Relaxed surfaces of MgNbFe4 (F-43m)

Miller indices refer to the conventional cell with roughly a = 6.8 Å. A slab's termination, or an adsorbate's site, needn't be the most stable one. Unless it was free, the lattice is the bulk crystal's, which may come from another functional.

A (111) slab (12 Fe, 3 Mg and 3 Nb atoms, net moment 24.2 μB), relaxed in r2SCAN with the first 6 atoms held:
18
Lattice="4.857 0 0 -2.4285 4.2063 0 0 0 25.1934" pbc="T T F"
Fe -1.206 2.108 11.356
Fe 1.206 2.108 11.356
Fe 0 4.197 11.356
Nb 0 0 12.846
Fe 2.429 1.402 13.352
Mg 0 2.804 13.838
Fe 0 1.392 7.422
Fe -1.223 3.51 7.422
Fe 1.223 3.51 7.422
Nb 2.429 1.402 8.832
Fe 0 2.804 9.368
Mg 0 0 9.885
Fe 1.228 0.709 15.348
Fe 3.629 0.709 15.348
Fe 2.429 2.789 15.348
Nb 0 2.804 16.729
Fe 0 0 17.321
Mg 2.429 1.402 17.921

A (100) slab (24 Fe, 6 Mg and 6 Nb atoms, net moment 49.4 μB), relaxed in r2SCAN:
36
Lattice="6.8689 0 0 0 6.8689 0 0 0 25.0833" pbc="T T F"
Mg 0 0 7.386
Fe 4.269 0.852 8.255
Fe 6.017 2.6 8.256
Fe 0.852 4.269 8.256
Fe 2.6 6.017 8.255
Nb 1.737 1.74 9.167
Nb 5.132 5.129 9.167
Fe 6.007 0.861 9.937
Fe 4.289 2.578 9.93
Fe 2.58 4.29 9.93
Fe 0.862 6.008 9.937
Mg 3.434 0 10.844
Mg 0 3.434 10.847
Fe 0.861 0.864 11.681
Fe 2.572 2.575 11.691
Fe 4.297 4.294 11.691
Fe 6.007 6.005 11.681
Nb 5.153 1.717 12.542
Nb 1.716 5.152 12.542
Fe 2.572 0.86 13.393
Fe 0.861 2.57 13.403
Fe 6.007 4.299 13.403
Fe 4.297 6.009 13.393
Mg 0 0 14.237
Mg 3.434 3.434 14.239
Fe 6.007 2.574 15.147
Fe 0.862 4.295 15.147
Fe 4.289 0.856 15.153
Fe 2.58 6.013 15.153
Nb 1.737 1.695 15.917
Nb 5.132 5.174 15.917
Fe 6.017 0.834 16.827
Fe 4.269 2.583 16.828
Fe 2.6 4.286 16.828
Fe 0.852 6.035 16.827
Mg 0 3.434 17.697

A (311) slab (20 Fe, 5 Mg and 5 Nb atoms, net moment 40.6 μB), relaxed in r2SCAN with the first 11 atoms held:
30
Lattice="4.857 0 0 -2.4285 8.0545 0 0 0 24.3568" pbc="T T F"
Fe 1.206 2.565 10.49
Fe 3.651 2.565 10.49
Fe 0 6.595 10.503
Nb 2.429 5.126 10.754
Fe 2.429 0.722 11.532
Mg 0 4.393 12.307
Fe 2.429 2.934 12.575
Fe -1.206 6.959 12.561
Fe 1.206 6.959 12.561
Nb 0 1.464 12.825
Fe 2.429 5.116 13.603
Fe 0 0.054 7.458
Mg 2.429 3.679 8.059
Fe 0 2.161 8.443
Fe -1.229 6.258 8.447
Fe 1.229 6.258 8.447
Nb 2.429 0.719 8.753
Fe 0 4.398 9.454
Mg 0 0.001 10.276
Mg 2.429 0.715 14.325
Fe 1.226 3.297 14.652
Fe 3.631 3.297 14.652
Fe 2.429 7.304 14.669
Nb 0 5.848 14.884
Fe 0 1.447 15.706
Mg 2.429 5.138 16.556
Fe 0 3.648 16.712
Fe -1.188 7.7 16.688
Fe 1.188 7.7 16.688
Nb 2.429 2.182 16.788

A (110) slab (20 Fe, 5 Mg and 5 Nb atoms, net moment 39.6 μB), relaxed in r2SCAN with the first 12 atoms held:
30
Lattice="4.857 0 0 0 6.8689 0 0 0 25.7164" pbc="T T F"
Fe 0 2.57 11.025
Fe 2.429 6.005 11.041
Mg 0 0 12.247
Nb 2.429 1.717 12.247
Fe 1.222 4.299 12.247
Fe 3.635 4.299 12.247
Fe 0 2.57 13.469
Fe 2.429 6.005 13.453
Fe 1.206 0.864 14.676
Fe 3.651 0.864 14.676
Mg 2.429 3.434 14.676
Nb 0 5.152 14.676
Mg 0 6.823 7.318
Fe 1.218 4.255 7.446
Fe 3.639 4.255 7.446
Nb 2.429 1.729 7.624
Fe 0 2.529 8.546
Fe 2.429 6.046 8.524
Fe 1.202 0.847 9.812
Fe 3.655 0.847 9.812
Nb 0 5.15 9.81
Mg 2.429 3.462 9.88
Fe 0 2.569 15.905
Fe 2.429 5.994 15.923
Nb 2.429 1.71 17.018
Fe 1.223 4.28 17.141
Fe 3.634 4.28 17.141
Mg 0 6.807 17.163
Fe 0 2.486 18.257
Fe 2.429 6.116 18.27

A (331) slab (28 Fe, 7 Mg and 7 Nb atoms, net moment 56.2 μB), relaxed in r2SCAN with the first 16 atoms held:
42
Lattice="4.857 0 0 2.4285 10.5856 0 0 0 25.6204" pbc="T T F"
Mg 2.429 3.9 10.745
Fe 1.206 1.398 11.335
Fe 3.651 1.398 11.335
Fe 2.429 6.682 11.345
Nb 2.429 9.471 11.927
Fe 4.857 3.335 12.117
Mg 4.857 7.8 12.321
Fe 1.222 5.298 12.911
Fe 3.635 5.298 12.911
Fe 4.857 10.582 12.921
Nb 2.429 2.786 13.503
Fe 2.429 7.235 13.693
Mg 4.857 1.114 13.897
Fe 4.857 3.896 14.497
Fe 3.651 9.198 14.486
Fe 6.063 9.198 14.486
Fe 4.857 2.14 7.489
Mg 4.857 6.694 7.604
Fe 1.218 4.145 8.17
Fe 3.639 4.145 8.17
Fe 4.857 9.594 8.226
Nb 2.429 1.683 8.871
Fe 2.429 6.077 8.992
Mg 2.429 10.508 9.122
Fe 3.648 8.082 9.715
Fe 6.066 8.082 9.715
Fe 4.857 2.774 9.753
Nb 4.857 5.56 10.343
Fe 4.857 10.019 10.538
Nb 4.857 6.699 15.089
Fe 2.429 0.542 15.277
Mg 2.429 5.028 15.399
Fe 1.203 2.496 16.071
Fe 3.654 2.496 16.071
Fe 2.429 7.855 16.125
Nb 4.857 0.034 16.574
Fe 4.857 4.433 16.87
Mg 4.857 8.885 17.18
Fe 2.429 1.071 17.601
Fe 3.629 6.31 17.609
Fe 6.085 6.31 17.609
Nb 2.429 3.845 17.986

A (211) slab (32 Fe, 8 Mg and 8 Nb atoms, net moment 64.6 μB), relaxed in r2SCAN with the first 16 atoms held:
48
Lattice="4.857 0 0 0 11.8972 0 0 0 26.0062" pbc="T T F"
Fe 2.429 0.486 11.596
Nb 2.429 4.957 11.596
Fe 0 6.448 11.606
Mg 2.429 7.931 11.596
Fe 1.222 10.413 12.293
Fe 3.635 10.413 12.293
Nb 0 0.991 12.998
Fe 2.429 2.482 13.008
Mg 0 3.966 12.998
Fe 0 8.417 12.998
Fe 1.206 6.448 13.695
Fe 3.651 6.448 13.695
Mg 2.429 0 14.401
Fe 2.429 4.452 14.401
Nb 2.429 8.923 14.401
Fe 0 10.413 14.41
Fe 0 0.554 7.461
Fe 1.214 10.463 8.114
Fe 3.643 10.463 8.114
Mg 2.429 4.009 8.678
Fe 0 2.446 8.803
Fe 2.429 8.444 8.781
Nb 2.429 0.972 8.862
Fe 1.234 6.443 9.527
Fe 3.623 6.443 9.527
Nb 0 8.901 10.139
Fe 0 4.457 10.194
Fe 2.429 10.405 10.188
Mg 0 11.885 10.231
Fe 1.22 2.482 10.877
Fe 3.637 2.482 10.877
Fe 1.228 2.49 15.128
Fe 3.629 2.49 15.128
Fe 0 0.48 15.828
Nb 0 4.939 15.805
Fe 2.429 6.419 15.833
Mg 0 7.92 15.752
Fe 1.202 10.409 16.504
Fe 3.655 10.409 16.504
Nb 2.429 0.94 17.112
Fe 0 2.46 17.221
Fe 2.429 8.408 17.235
Mg 2.429 3.945 17.334
Fe 1.187 6.469 17.895
Fe 3.67 6.469 17.895
Nb 0 8.982 18.422
Fe 2.429 10.445 18.595
Mg 0 0.062 18.725

A (210) slab (28 Fe, 7 Mg and 7 Nb atoms, net moment 56.8 μB), relaxed in r2SCAN with the first 15 atoms held:
42
Lattice="6.8689 0 0 -3.4344 7.6796 0 0 0 25.1552" pbc="T T F"
Fe 4.299 1.149 10.838
Fe 2.57 4.984 10.848
Nb -1.717 3.84 11.23
Fe 2.57 2.696 11.611
Fe -2.57 6.53 11.621
Mg 0 1.536 11.998
Fe 2.57 0.376 12.384
Fe 0.864 4.221 12.374
Nb 1.717 6.912 12.766
Fe -0.864 5.767 13.147
Fe 4.299 1.922 13.157
Mg 3.434 4.608 13.534
Fe -0.864 3.448 13.92
Fe -2.57 7.293 13.91
Nb 1.717 2.304 14.302
Mg 6.793 0.062 7.378
Fe -0.853 6.553 7.84
Fe 0.932 2.678 7.866
Nb 1.695 5.391 8.347
Fe 4.297 0.341 8.56
Fe -0.827 4.256 8.572
Mg 3.521 3.044 8.803
Fe 4.223 5.747 9.186
Fe -0.848 1.905 9.291
Nb 1.727 0.764 9.688
Fe 0.87 3.461 10.077
Fe 2.589 7.304 10.074
Mg -0.03 6.154 10.519
Fe 6.018 1.155 14.697
Fe 0.86 4.968 14.711
Mg -0.02 7.66 15.014
Fe 4.32 2.677 15.466
Fe 2.591 6.506 15.489
Nb -1.717 5.371 15.837
Fe 2.606 4.209 16.223
Fe 0.845 0.378 16.265
Mg 0.094 3.083 16.738
Fe 2.634 1.864 16.972
Fe 0.863 5.776 16.996
Nb 5.15 0.729 17.178
Fe 4.359 3.454 17.701
Fe -0.816 7.257 17.698
